Relaxed structures from a DFT study of 1,5-cyclooctadiene adsorbed on hydroxylated α-Al2O3(0001), with 15.3 bridging OH per nm²

They can include metastable forms and reference structures, such as a clean host or a free molecule. Learned potentials proposed many of the starting structures, and made any amorphous part.

The free adsorbate (C8H12), relaxed in r2SCAN+rVV10:
20
C8H12
C 0.614 1.595 0.549
C -0.691 1.527 0.283
C -1.43 0.572 -0.613
C -1.751 -0.767 0.066
C -0.6 -1.608 0.525
C 0.698 -1.534 0.23
C 1.414 -0.557 -0.661
C 1.753 0.765 0.042
H 0.922 2.372 1.245
H -1.323 2.241 0.806
H -2.381 1.033 -0.894
H -0.898 0.401 -1.547
H -2.38 -1.365 -0.607
H -2.383 -0.569 0.94
H -0.891 -2.402 1.208
H 1.343 -2.26 0.719
H 0.856 -0.362 -1.574
H 2.356 -1.009 -0.98
H 2.406 0.545 0.895
H 2.366 1.38 -0.631

A slab (Al49C8H33O84), relaxed in r2SCAN+rVV10 with the first 35 atoms held:
174
Lattice="12.5758 0 0 -6.2879 10.891 0 0 0 28" pbc="T T F"
Al 0.001 0 5
Al 8.085 1.556 5
Al 3.594 3.112 5
Al -0.897 4.668 5
Al 7.187 6.224 5
Al 2.696 7.78 5
Al -1.796 9.335 5
O 11.002 0.59 5.137
O 1.299 1.069 5.137
O 3.871 1.453 5.137
O 6.511 2.146 5.137
O 9.383 2.625 5.137
O -0.621 3.009 5.137
O 2.019 3.702 5.137
O 4.892 4.181 5.137
O 7.464 4.565 5.137
O -2.472 5.258 5.137
O 0.401 5.737 5.137
O 2.972 6.121 5.137
O 5.612 6.814 5.137
O -4.091 7.293 5.137
O -1.519 7.677 5.137
O 1.121 8.369 5.137
O 3.994 8.848 5.137
O 6.565 9.233 5.137
O -3.37 9.925 5.137
O -0.498 10.404 5.137
O 2.074 10.789 5.137
Al 5.391 1.038 6.002
Al 0.899 2.594 6.002
Al 8.984 4.149 6.002
Al 4.492 5.705 6.002
Al 0.001 7.261 6.002
Al -4.49 8.817 6.002
Al 3.594 10.373 6.002
Al 2.696 0.519 6.281
Al 10.781 2.074 6.281
Al 6.287 3.632 6.281
Al 1.798 5.186 6.281
Al -2.694 6.742 6.28
Al 5.39 8.3 6.282
Al 0.898 9.855 6.281
O 4.278 0.064 7.279
O 6.788 0.562 7.28
O 9.596 0.935 7.279
O -0.213 1.619 7.279
O 2.301 2.114 7.277
O 5.105 2.491 7.28
O 7.866 3.181 7.284
O 10.382 3.669 7.276
O 0.617 4.043 7.279
O 3.375 4.736 7.281
O 5.889 5.229 7.28
O 8.699 5.599 7.28
O -1.111 6.284 7.28
O 1.401 6.782 7.283
O 4.204 7.157 7.282
O 6.972 7.844 7.279
O -3.087 8.334 7.275
O -0.282 8.709 7.28
O 2.475 9.405 7.282
O 4.991 9.896 7.275
O -4.77 10.266 7.277
Al -0.895 4.66 8.145
Al 8.084 1.559 8.153
Al 3.594 3.113 8.154
Al 7.185 6.226 8.15
Al 2.695 7.787 8.156
Al -1.794 9.333 8.15
Al -6.283 10.886 8.155
Al 5.389 1.038 8.61
Al 0.902 2.58 8.611
Al 8.976 4.152 8.609
Al 4.487 5.715 8.612
Al 0.008 7.255 8.609
Al -4.488 8.816 8.609
Al 3.591 10.382 8.612
O 8.355 0.141 9.465
O 11.19 0.48 9.464
O 1.122 0.955 9.464
O 3.874 1.66 9.465
O 6.686 2.05 9.473
O 9.199 2.525 9.463
O -0.62 3.221 9.46
O 2.205 3.576 9.466
O 4.69 4.085 9.469
O 7.455 4.804 9.467
O -2.286 5.133 9.467
O 0.218 5.624 9.475
O 2.968 6.341 9.48
O 5.793 6.716 9.472
O 8.312 7.185 9.462
O -1.509 7.872 9.468
O 1.306 8.255 9.476
O 3.806 8.748 9.454
O 6.568 9.459 9.451
O -3.171 9.787 9.464
O -0.681 10.294 9.464
Al 2.712 0.483 10.396
Al 10.783 2.055 10.389
Al 6.273 3.667 10.382
Al 1.806 5.173 10.378
Al -2.686 6.716 10.387
Al 5.394 8.332 10.393
Al 0.906 9.879 10.379
Al 0.002 0.021 10.733
Al 8.069 1.617 10.725
Al 3.572 3.078 10.73
Al -0.92 4.642 10.712
Al 7.181 6.276 10.719
Al 2.711 7.81 10.729
Al -1.789 9.294 10.722
O 6.875 0.534 11.607
O 9.59 1.107 11.569
O -0.411 1.543 11.628
O 2.462 1.95 11.601
H 0.346 2.153 11.639
O 5.127 2.809 11.628
O 7.656 3.152 11.603
O 10.529 3.532 11.605
H 8.402 3.774 11.638
O 0.633 4.212 11.563
O 3.139 4.615 11.633
O 5.97 5.209 11.601
O 8.702 5.754 11.569
O -1.322 6.146 11.647
O 1.527 6.712 11.634
O 4.233 7.456 11.634
O 6.787 7.797 11.606
O -2.902 8.173 11.622
H 7.514 8.442 11.63
O -0.24 9.009 11.631
O 2.278 9.356 11.587
O 5.127 9.815 11.574
H 3.043 9.954 11.636
O -4.75 10.41 11.552
O -2.214 10.809 11.621
H 4.913 0.392 11.672
H 3.987 5.075 11.674
H -0.493 6.639 11.652
H 5.543 1.985 11.896
H 4.664 6.627 11.865
H 0.208 8.207 11.914
H 7.164 0.14 12.436
H -1.669 3.254 12.443
H 6.243 4.822 12.438
H -2.488 7.904 12.446
H 5.35 9.448 12.432
H 9.761 1.335 12.482
H 2.805 1.708 12.47
H 0.808 4.424 12.479
H 8.852 6.025 12.475
H 1.923 6.45 12.471
H -4.586 10.622 12.477
H 3.142 3.317 13.922
H -4.099 9.069 13.931
H -1.888 9.974 14.012
H 0.933 2.39 14.163
H 4.989 2.044 14.298
H -5.924 10.333 14.482
C 2.998 2.456 14.575
C -3.906 9.923 14.579
C 4.085 1.714 14.805
C -2.464 10.075 14.94
C -4.975 10.657 14.907
C 1.585 2.293 15.044
C 4.248 0.478 15.648
H -2.172 9.219 15.564
H 1.33 3.145 15.688
C 1.22 0.993 15.773
H 5.308 0.379 15.896
H 0.185 1.086 16.111
H 3.729 0.569 16.601
H 1.82 0.894 16.676

A slab (Al49C8H33O84), relaxed in r2SCAN+rVV10 with the first 35 atoms held:
174
Lattice="12.5758 0 0 -6.2879 10.891 0 0 0 28" pbc="T T F"
Al 0.001 0 5
Al 8.085 1.556 5
Al 3.594 3.112 5
Al -0.897 4.668 5
Al 7.187 6.224 5
Al 2.696 7.78 5
Al -1.796 9.335 5
O 11.002 0.59 5.137
O 1.299 1.069 5.137
O 3.871 1.453 5.137
O 6.511 2.146 5.137
O 9.383 2.625 5.137
O -0.621 3.009 5.137
O 2.019 3.702 5.137
O 4.892 4.181 5.137
O 7.464 4.565 5.137
O -2.472 5.258 5.137
O 0.401 5.737 5.137
O 2.972 6.121 5.137
O 5.612 6.814 5.137
O -4.091 7.293 5.137
O -1.519 7.677 5.137
O 1.121 8.369 5.137
O 3.994 8.848 5.137
O 6.565 9.233 5.137
O -3.37 9.925 5.137
O -0.498 10.404 5.137
O 2.074 10.789 5.137
Al 5.391 1.038 6.002
Al 0.899 2.594 6.002
Al 8.984 4.149 6.002
Al 4.492 5.705 6.002
Al 0.001 7.261 6.002
Al -4.49 8.817 6.002
Al 3.594 10.373 6.002
Al 2.696 0.519 6.281
Al 10.78 2.075 6.281
Al 6.289 3.631 6.281
Al 1.797 5.187 6.282
Al -2.694 6.742 6.281
Al 5.39 8.298 6.281
Al 0.899 9.854 6.281
O 4.276 0.065 7.281
O 6.789 0.559 7.279
O 9.597 0.932 7.279
O -0.216 1.621 7.279
O 2.298 2.115 7.278
O 5.107 2.489 7.28
O 7.868 3.177 7.281
O 10.38 3.672 7.276
O 0.615 4.044 7.278
O 3.377 4.733 7.282
O 5.89 5.227 7.279
O 8.698 5.601 7.279
O -1.115 6.289 7.28
O 1.399 6.783 7.279
O 4.207 7.156 7.28
O 6.97 7.845 7.28
O -3.092 8.339 7.278
O -0.283 8.712 7.279
O 2.478 9.4 7.282
O 4.992 9.893 7.278
O -4.775 10.268 7.279
Al 0 -0.001 8.149
Al 7.187 6.223 8.149
Al 8.087 1.555 8.152
Al 3.594 3.11 8.152
Al -0.898 4.665 8.151
Al 2.696 7.777 8.154
Al -1.794 9.334 8.151
Al 5.388 1.038 8.612
Al 0.895 2.595 8.611
Al 8.98 4.149 8.611
Al 4.487 5.706 8.613
Al -0.002 7.26 8.612
Al -4.494 8.819 8.611
Al 3.59 10.372 8.612
O 8.361 0.12 9.467
O 11.184 0.475 9.468
O 1.116 0.963 9.462
O 3.87 1.676 9.465
O 6.694 2.034 9.47
O 9.195 2.52 9.464
O -0.63 3.231 9.454
O 2.204 3.587 9.47
O 4.706 4.077 9.468
O 7.463 4.789 9.466
O -2.293 5.146 9.468
O 0.212 5.63 9.465
O 2.969 6.343 9.468
O 5.795 6.702 9.468
O 8.298 7.19 9.466
O -1.521 7.901 9.463
O 1.304 8.255 9.472
O 3.806 8.743 9.468
O 6.564 9.456 9.464
O -3.186 9.813 9.469
O -0.683 10.3 9.467
Al 2.697 0.518 10.384
Al 10.779 2.074 10.388
Al 6.29 3.629 10.388
Al 1.793 5.181 10.395
Al -2.695 6.74 10.384
Al 5.389 8.299 10.387
Al 0.901 9.852 10.388
Al 12.557 0.021 10.718
Al 8.063 1.576 10.723
Al 3.572 3.133 10.724
Al -0.921 4.681 10.722
Al 7.161 6.245 10.718
Al 2.671 7.796 10.727
Al -1.818 9.355 10.721
O 6.94 0.442 11.613
H 4.827 0.598 11.648
O 9.602 1.107 11.581
O -0.414 1.547 11.604
O 2.456 1.996 11.621
H 0.323 2.18 11.621
O 5.114 2.656 11.57
O 7.664 3.098 11.632
O -2.048 3.557 11.606
O 0.621 4.203 11.551
O 3.173 4.653 11.633
O 6.04 5.111 11.612
H 3.927 5.267 11.65
O 8.698 5.779 11.582
O -1.32 6.213 11.617
O 1.548 6.664 11.617
H -0.563 6.824 11.627
O 4.216 7.325 11.571
O 6.764 7.767 11.629
O -2.94 8.223 11.615
H 7.516 8.383 11.646
O -0.277 8.878 11.571
O 2.272 9.32 11.631
O 5.147 9.782 11.616
O -4.766 10.435 11.568
O -2.216 10.877 11.63
H 8.421 3.709 11.654
H 3.025 9.935 11.66
H 7.345 0.156 12.435
H 2.887 1.692 12.425
H 6.447 4.824 12.433
H 1.945 6.351 12.434
H -2.523 7.935 12.431
H 5.557 9.482 12.431
H 9.75 1.443 12.466
H 5.28 2.922 12.474
H -1.708 3.291 12.468
H 0.737 4.39 12.486
H 8.816 6.122 12.468
H 4.378 7.584 12.477
H -0.11 9.15 12.473
H -4.598 10.7 12.472
H -2.204 5.275 13.919
H 0.029 6.156 13.92
H 11.2 1.036 14.012
H 0.862 1.926 13.979
H 9.437 2.422 14.54
H 1.785 4.784 14.485
C 11.435 1.917 14.607
C -0.21 5.301 14.551
C 0.316 2.006 14.929
C 10.415 2.724 14.913
C 0.809 4.504 14.882
C -1.667 5.224 14.876
H -1.938 6.145 15.41
H 0.586 1.104 15.496
C 0.816 3.236 15.695
C -2.171 4.02 15.68
H 1.848 3.038 15.994
H 9.37 4.228 15.965
H 0.255 3.345 16.622
H -1.619 3.943 16.616

A slab (Al49C8H33O84), relaxed in r2SCAN+rVV10 with the first 35 atoms held:
174
Lattice="12.5758 0 0 -6.2879 10.891 0 0 0 28" pbc="T T F"
Al 0.001 0 5
Al 8.085 1.556 5
Al 3.594 3.112 5
Al -0.897 4.668 5
Al 7.187 6.224 5
Al 2.696 7.78 5
Al -1.796 9.335 5
O 11.002 0.59 5.137
O 1.299 1.069 5.137
O 3.871 1.453 5.137
O 6.511 2.146 5.137
O 9.383 2.625 5.137
O -0.621 3.009 5.137
O 2.019 3.702 5.137
O 4.892 4.181 5.137
O 7.464 4.565 5.137
O -2.472 5.258 5.137
O 0.401 5.737 5.137
O 2.972 6.121 5.137
O 5.612 6.814 5.137
O -4.091 7.293 5.137
O -1.519 7.677 5.137
O 1.121 8.369 5.137
O 3.994 8.848 5.137
O 6.565 9.233 5.137
O -3.37 9.925 5.137
O -0.498 10.404 5.137
O 2.074 10.789 5.137
Al 5.391 1.038 6.002
Al 0.899 2.594 6.002
Al 8.984 4.149 6.002
Al 4.492 5.705 6.002
Al 0.001 7.261 6.002
Al -4.49 8.817 6.002
Al 3.594 10.373 6.002
Al 2.696 0.519 6.281
Al 10.78 2.075 6.281
Al 6.289 3.631 6.281
Al 1.797 5.187 6.281
Al -2.694 6.743 6.281
Al 5.39 8.299 6.281
Al 0.899 9.854 6.281
O 4.274 0.066 7.28
O 6.788 0.56 7.277
O 9.598 0.933 7.278
O -0.216 1.622 7.281
O 2.297 2.115 7.279
O 5.106 2.49 7.279
O 7.868 3.177 7.281
O 10.382 3.671 7.279
O 0.615 4.045 7.28
O 3.377 4.733 7.281
O 5.891 5.227 7.278
O 8.7 5.601 7.279
O -1.114 6.288 7.28
O 1.399 6.782 7.278
O 4.208 7.156 7.279
O 6.97 7.845 7.281
O -3.093 8.339 7.278
O -0.283 8.712 7.278
O 2.479 9.4 7.28
O 4.992 9.894 7.278
O -4.775 10.269 7.279
Al 0.001 -0.001 8.151
Al 8.086 1.554 8.151
Al 3.595 3.111 8.15
Al -0.897 4.667 8.152
Al 7.188 6.222 8.15
Al 2.695 7.778 8.151
Al -1.794 9.335 8.151
Al 5.387 1.038 8.611
Al 0.895 2.594 8.612
Al 8.981 4.149 8.612
Al 4.489 5.707 8.611
Al -0.002 7.263 8.611
Al -4.493 8.819 8.611
Al 3.59 10.374 8.612
O 8.357 0.12 9.458
O 11.187 0.478 9.468
O 1.113 0.966 9.468
O 3.87 1.678 9.466
O 6.692 2.036 9.468
O 9.195 2.52 9.466
O -0.623 3.233 9.465
O 2.203 3.59 9.469
O 4.706 4.078 9.467
O 7.462 4.789 9.464
O -2.288 5.145 9.469
O 0.214 5.633 9.468
O 2.971 6.344 9.465
O 5.797 6.701 9.469
O 8.298 7.189 9.466
O -1.523 7.899 9.46
O 1.306 8.255 9.468
O 3.809 8.743 9.465
O 6.564 9.457 9.464
O -3.188 9.813 9.47
O -0.687 10.3 9.46
Al 2.697 0.518 10.387
Al 10.779 2.074 10.388
Al 6.29 3.629 10.385
Al 1.797 5.186 10.386
Al -2.694 6.742 10.384
Al 5.392 8.298 10.385
Al 0.896 9.851 10.392
Al 12.554 0.021 10.723
Al 8.059 1.569 10.721
Al 3.571 3.132 10.72
Al -0.921 4.688 10.725
Al 7.166 6.245 10.721
Al 2.674 7.801 10.722
Al -1.817 9.355 10.721
O 6.934 0.439 11.599
H 4.833 0.593 11.642
O 9.606 1.095 11.554
O -0.423 1.542 11.631
O 2.449 1.999 11.613
O 5.11 2.665 11.581
O 7.665 3.096 11.628
O -2.047 3.556 11.61
H 8.423 3.707 11.642
O 0.622 4.212 11.569
O 3.172 4.654 11.63
O 6.045 5.111 11.615
H 3.925 5.27 11.645
O 8.707 5.768 11.568
O -1.319 6.213 11.63
O 1.556 6.666 11.62
H -0.569 6.833 11.643
O 4.217 7.321 11.567
O 6.765 7.766 11.629
O -2.941 8.222 11.613
O -0.278 8.883 11.559
O 2.276 9.32 11.623
O 5.145 9.778 11.615
H 3.02 9.944 11.648
O -4.768 10.436 11.57
O -2.216 10.878 11.629
H 0.329 2.158 11.653
H 7.519 8.379 11.651
H 2.859 1.71 12.432
H -1.66 3.265 12.439
H 6.459 4.826 12.433
H 1.978 6.362 12.428
H -2.526 7.926 12.427
H 5.554 9.485 12.432
H 7.298 0.174 12.451
H 9.764 1.305 12.473
H 5.248 2.992 12.47
H 0.786 4.475 12.474
H 8.873 6.035 12.472
H 4.395 7.576 12.472
H -0.127 9.156 12.468
H -4.604 10.706 12.473
H 5.53 1.139 13.944
H 7.773 1.998 13.91
H 0.242 7.778 14.027
H 2.469 8.667 14.152
H -1.553 9.154 14.407
H 9.538 0.66 14.545
C 7.538 1.163 14.57
C 0.434 8.658 14.639
C 8.561 0.385 14.937
C 6.08 1.075 14.893
C -0.615 9.454 14.871
C 1.863 8.77 15.063
H 5.799 1.978 15.452
H 2.105 7.898 15.684
C -0.702 10.733 15.659
C 2.292 10.043 15.801
H 4.534 0.011 15.906
H 3.319 9.892 16.144
H -0.182 10.656 16.613
H 1.696 10.17 16.703

The free adsorbate (C8H12), relaxed in r2SCAN+rVV10:
20
C8H12
C 0.269 1.688 -0.546
C 1.364 0.961 -0.319
C 1.535 -0.237 0.573
C 1.111 -1.554 -0.094
C -0.314 -1.683 -0.537
C -1.386 -0.958 -0.216
C -1.483 0.232 0.697
C -1.115 1.554 0.009
H 0.379 2.514 -1.245
H 2.255 1.249 -0.871
H 2.594 -0.327 0.829
H 1.013 -0.111 1.519
H 1.35 -2.387 0.58
H 1.745 -1.714 -0.975
H -0.479 -2.503 -1.232
H -2.319 -1.241 -0.697
H -0.885 0.098 1.596
H -2.517 0.318 1.04
H -1.817 1.72 -0.817
H -1.299 2.382 0.707
